Relaxed structures from a DFT study of Si2Cl6 adsorbed on Si(100)-(2×1), with one NH2 and one H on each dimer, and every NH2 on the same side of the row

They can include metastable forms and reference structures, such as a clean host or a free molecule. Learned potentials proposed many of the starting structures, and made any amorphous part.

A slab (Cl6H28N4Si58), relaxed in r2SCAN+rVV10 with the first 32 atoms held:
96
Lattice="10.8715 0 0 0 10.8715 0 0 0 32" pbc="T T F"
H 0.806 0.806 5.006
H 6.239 0.804 5
H 1.912 1.912 5.006
H 7.35 1.914 5
H 3.524 3.524 5.006
H 8.957 3.522 5
H 4.63 4.63 5.006
H 10.068 4.632 5
H 0.804 6.239 5
H 6.242 6.242 5.006
H 7.348 7.348 5.006
H 1.914 7.35 5
H 3.522 8.957 5
H 8.959 8.959 5.006
H 4.632 10.068 5
H 10.066 10.066 5.006
Si 0 0 5.928
Si 5.436 0 5.928
Si 2.718 2.718 5.928
Si 8.154 2.718 5.928
Si 0 5.436 5.928
Si 5.436 5.436 5.928
Si 2.718 8.154 5.928
Si 8.154 8.154 5.928
Si 4.077 1.359 7.287
Si 9.513 1.359 7.287
Si 1.359 4.077 7.287
Si 6.795 4.077 7.287
Si 4.077 6.795 7.287
Si 9.513 6.795 7.287
Si 1.359 9.513 7.287
Si 6.795 9.513 7.287
Si 8.134 0.023 8.643
Si 5.463 2.701 8.644
Si 10.845 2.74 8.644
Si 8.165 5.416 8.646
Si 2.698 5.461 8.642
Si 0.03 8.134 8.644
Si 5.41 8.175 8.648
Si 2.74 10.84 8.64
Si 1.349 1.342 9.908
Si 4.09 4.093 9.92
Si 6.782 6.792 9.933
Si 9.523 9.518 9.918
Si 6.797 1.359 10.078
Si 9.501 4.076 10.079
Si 1.376 6.805 10.083
Si 4.068 9.505 10.089
Si 2.74 2.69 11.188
Si 8.168 8.149 11.218
Si 0.001 0 11.258
Si 5.416 5.455 11.284
Si 8.151 2.712 11.489
Si 0.005 5.441 11.45
Si 2.725 8.149 11.52
Si 5.442 10.861 11.465
Si 1.446 3.982 12.637
Si 4.006 1.421 12.703
Si 6.713 4.141 12.739
Si 9.454 6.866 12.709
Si 6.897 9.45 12.691
Si 9.594 1.303 12.751
Si 4.178 6.77 12.828
Si 1.274 9.575 12.755
Si 2.221 0.506 13.934
Si 3.21 4.909 13.894
Si 7.684 5.919 13.931
Si 0.549 2.236 13.951
Si 4.92 3.196 13.956
Si 6.057 7.685 14.004
Si 10.329 8.666 13.952
Si 8.646 10.397 13.974
H 1.453 5.689 15.23
H 2.604 0.188 15.343
H 5.277 2.771 15.339
H 8.079 5.551 15.328
H 10.649 8.274 15.355
N 2.324 5.227 15.506
N 0.38 2.777 15.608
N 6.034 8.233 15.642
N 8.307 10.865 15.603
H 7.944 0.919 15.781
H 10.53 3.46 15.81
H 1.988 4.306 15.833
Cl 2.681 8.01 15.874
H 5.416 8.999 15.88
H 7.84 10.183 16.188
H 0.332 2.051 16.314
H 5.962 7.535 16.372
Cl 4.721 5.215 17.047
Si 2.874 6.26 17.071
Cl 1.13 5.491 18.014
Cl 5.136 8.6 18.828
Si 3.408 7.486 19.02
Cl 1.911 8.808 19.48
Cl 3.686 6.239 20.617

A slab (Cl6H28N4Si58), relaxed in r2SCAN+rVV10 with the first 32 atoms held:
96
Lattice="10.8715 0 0 0 10.8715 0 0 0 32" pbc="T T F"
H 0.806 0.806 5.006
H 6.239 0.804 5
H 1.912 1.912 5.006
H 7.35 1.914 5
H 3.524 3.524 5.006
H 8.957 3.522 5
H 4.63 4.63 5.006
H 10.068 4.632 5
H 0.804 6.239 5
H 6.242 6.242 5.006
H 7.348 7.348 5.006
H 1.914 7.35 5
H 3.522 8.957 5
H 8.959 8.959 5.006
H 4.632 10.068 5
H 10.066 10.066 5.006
Si 0 0 5.928
Si 5.436 0 5.928
Si 2.718 2.718 5.928
Si 8.154 2.718 5.928
Si 0 5.436 5.928
Si 5.436 5.436 5.928
Si 2.718 8.154 5.928
Si 8.154 8.154 5.928
Si 4.077 1.359 7.287
Si 9.513 1.359 7.287
Si 1.359 4.077 7.287
Si 6.795 4.077 7.287
Si 4.077 6.795 7.287
Si 9.513 6.795 7.287
Si 1.359 9.513 7.287
Si 6.795 9.513 7.287
Si 8.134 0.024 8.643
Si 5.461 2.703 8.645
Si 10.844 2.742 8.643
Si 8.167 5.415 8.645
Si 2.698 5.461 8.644
Si 0.032 8.132 8.644
Si 5.41 8.174 8.646
Si 2.738 10.841 8.641
Si 1.348 1.347 9.909
Si 4.088 4.094 9.926
Si 6.782 6.788 9.93
Si 9.524 9.517 9.915
Si 6.799 1.366 10.077
Si 9.504 4.079 10.079
Si 1.374 6.801 10.087
Si 4.066 9.499 10.084
Si 2.732 2.697 11.197
Si 8.173 8.14 11.212
Si 0 0 11.254
Si 5.42 5.454 11.289
Si 5.438 10.863 11.45
Si 8.154 2.722 11.489
Si 0.003 5.441 11.461
Si 2.728 8.142 11.521
Si 9.59 1.303 12.743
Si 4.009 1.417 12.692
Si 1.438 3.983 12.661
Si 6.721 4.148 12.749
Si 9.454 6.87 12.719
Si 6.885 9.441 12.664
Si 1.273 9.572 12.745
Si 4.176 6.758 12.835
Si 2.226 0.499 13.92
Si 4.933 3.178 13.947
Si 3.223 4.884 13.908
Si 7.678 5.937 13.947
Si 10.316 8.691 13.938
Si 8.603 10.407 13.941
Si 0.546 2.219 13.953
Si 6.044 7.703 14.009
H 2.604 0.182 15.333
H 5.273 2.741 15.329
H 8.074 5.568 15.343
H 10.631 8.319 15.349
H 1.522 5.53 15.407
N 7.994 0.029 15.48
N 0.369 2.708 15.618
N 2.461 5.168 15.588
N 5.982 8.322 15.63
Cl 2.64 7.959 15.756
H 5.295 9.042 15.821
H 10.527 3.377 15.878
H 2.283 4.231 15.972
H 7.489 10.192 16.002
H 8.569 0.593 16.09
H 0.453 2.004 16.339
H 5.957 7.655 16.391
Cl 4.973 5.282 16.868
Si 3.199 6.387 17.032
Cl 10.556 5.772 17.41
Si 1.477 5.579 18.429
Cl 4.034 7.718 18.51
Cl 1.801 3.572 18.74
Cl 1.232 6.473 20.229

A slab (Cl6H28N4Si58), relaxed in r2SCAN+rVV10 with the first 32 atoms held:
96
Lattice="10.8715 0 0 0 10.8715 0 0 0 32" pbc="T T F"
H 0.806 0.806 5.006
H 6.239 0.804 5
H 1.912 1.912 5.006
H 7.35 1.914 5
H 3.524 3.524 5.006
H 8.957 3.522 5
H 4.63 4.63 5.006
H 10.068 4.632 5
H 0.804 6.239 5
H 6.242 6.242 5.006
H 7.348 7.348 5.006
H 1.914 7.35 5
H 3.522 8.957 5
H 8.959 8.959 5.006
H 4.632 10.068 5
H 10.066 10.066 5.006
Si 0 0 5.928
Si 5.436 0 5.928
Si 2.718 2.718 5.928
Si 8.154 2.718 5.928
Si 0 5.436 5.928
Si 5.436 5.436 5.928
Si 2.718 8.154 5.928
Si 8.154 8.154 5.928
Si 4.077 1.359 7.287
Si 9.513 1.359 7.287
Si 1.359 4.077 7.287
Si 6.795 4.077 7.287
Si 4.077 6.795 7.287
Si 9.513 6.795 7.287
Si 1.359 9.513 7.287
Si 6.795 9.513 7.287
Si 8.13 0.025 8.644
Si 5.453 2.699 8.644
Si 10.847 2.743 8.646
Si 8.178 5.415 8.641
Si 2.694 5.459 8.646
Si 0.024 8.128 8.641
Si 5.412 8.179 8.645
Si 2.741 10.85 8.642
Si 1.36 1.359 9.918
Si 4.073 4.078 9.927
Si 6.801 6.797 9.915
Si 9.513 9.508 9.912
Si 6.79 1.364 10.079
Si 9.512 4.083 10.086
Si 1.356 6.794 10.085
Si 4.074 9.516 10.084
Si 2.717 2.711 11.247
Si 5.452 5.432 11.231
Si 8.161 8.151 11.236
Si 0.012 10.854 11.224
Si 5.437 0.003 11.48
Si 8.149 2.723 11.478
Si 0 5.438 11.493
Si 2.72 8.148 11.481
Si 9.592 1.278 12.686
Si 4.004 1.431 12.736
Si 1.425 3.992 12.738
Si 6.723 4.155 12.739
Si 4.176 6.727 12.707
Si 9.437 6.872 12.74
Si 6.881 9.45 12.715
Si 1.292 9.582 12.731
Si 2.199 0.517 13.941
Si 3.206 4.967 13.937
Si 0.455 2.218 13.967
Si 4.922 3.233 13.952
Si 7.64 5.952 13.959
Si 5.952 7.684 13.969
Si 10.36 8.672 13.95
Si 8.666 10.398 13.959
H 2.576 0.121 15.337
H 5.344 2.812 15.32
H 8.02 5.582 15.359
H 10.736 8.299 15.352
N 10.666 2.665 15.504
N 2.638 5.586 15.504
N 8.357 0.083 15.587
H 1.625 5.562 15.567
H 2.917 6.552 15.64
N 5.648 8.253 15.585
H 7.739 0.882 15.66
H 5.135 9.118 15.687
H 10.068 1.968 15.935
H 0.398 3.081 16.2
H 8.042 10.246 16.24
H 5.368 7.598 16.302
Cl 2.883 2.808 17.201
Cl 5.321 5.176 17.276
Cl 0.171 5.619 17.734
Cl 2.567 7.95 17.813
Si 3.608 4.469 18.141
Si 1.982 6.125 18.535
Cl 4.191 3.82 19.997
Cl 1.712 6.343 20.541

A slab (Cl6H28N4Si58), relaxed in r2SCAN+rVV10 with the first 32 atoms held:
96
Lattice="10.8715 0 0 0 10.8715 0 0 0 32" pbc="T T F"
H 0.806 0.806 5.006
H 6.239 0.804 5
H 1.912 1.912 5.006
H 7.35 1.914 5
H 3.524 3.524 5.006
H 8.957 3.522 5
H 4.63 4.63 5.006
H 10.068 4.632 5
H 0.804 6.239 5
H 6.242 6.242 5.006
H 7.348 7.348 5.006
H 1.914 7.35 5
H 3.522 8.957 5
H 8.959 8.959 5.006
H 4.632 10.068 5
H 10.066 10.066 5.006
Si 0 0 5.928
Si 5.436 0 5.928
Si 2.718 2.718 5.928
Si 8.154 2.718 5.928
Si 0 5.436 5.928
Si 5.436 5.436 5.928
Si 2.718 8.154 5.928
Si 8.154 8.154 5.928
Si 4.077 1.359 7.287
Si 9.513 1.359 7.287
Si 1.359 4.077 7.287
Si 6.795 4.077 7.287
Si 4.077 6.795 7.287
Si 9.513 6.795 7.287
Si 1.359 9.513 7.287
Si 6.795 9.513 7.287
Si 8.13 0.029 8.639
Si 5.448 2.701 8.648
Si 10.85 2.742 8.645
Si 8.182 5.415 8.649
Si 2.692 5.455 8.643
Si 0.02 8.122 8.641
Si 5.419 8.174 8.64
Si 2.744 10.855 8.645
Si 1.367 1.374 9.925
Si 4.063 4.08 9.935
Si 6.8 6.798 9.923
Si 9.505 9.505 9.904
Si 6.805 1.378 10.075
Si 9.521 4.075 10.091
Si 1.341 6.768 10.082
Si 4.087 9.515 10.071
Si 5.451 5.425 11.233
Si 8.154 8.164 11.246
Si 0.008 10.857 11.203
Si 2.696 2.739 11.284
Si 2.726 8.123 11.432
Si 5.461 0.009 11.46
Si 8.156 2.735 11.494
Si 10.869 5.409 11.525
Si 9.584 1.259 12.693
Si 4.047 1.445 12.703
Si 4.159 6.73 12.684
Si 9.416 6.853 12.732
Si 1.3 9.542 12.661
Si 6.881 9.476 12.739
Si 6.735 4.173 12.757
Si 1.449 4.03 12.852
Si 2.28 0.431 13.858
Si 0.552 2.089 13.884
Si 5.897 7.719 13.94
Si 10.399 8.629 13.901
Si 4.952 3.219 13.959
Si 3.311 4.977 14.015
Si 7.58 6.02 13.95
Si 8.728 10.345 13.966
H 2.584 0.09 15.288
H 10.789 8.306 15.309
H 5.305 2.82 15.354
H 7.87 5.789 15.386
Cl 8.449 3.102 15.53
N 3.199 5.553 15.646
N 5.566 8.19 15.574
N 0.112 1.99 15.74
H 5.163 9.101 15.744
N 8.654 10.798 15.655
H 10.25 1.248 15.785
Cl 10.703 5.295 15.83
H 2.643 6.389 15.781
H 8.031 0.684 15.912
H 0.941 1.633 16.217
H 5.128 7.496 16.168
H 8.54 10.034 16.311
H 2.927 4.882 16.357
Si 10.38 3.45 16.697
Cl 1.435 3.411 17.794
Cl 7.464 4.673 18.448
Si 9.044 3.395 18.63
Cl 8.346 1.473 18.827
Cl 10.006 3.88 20.355
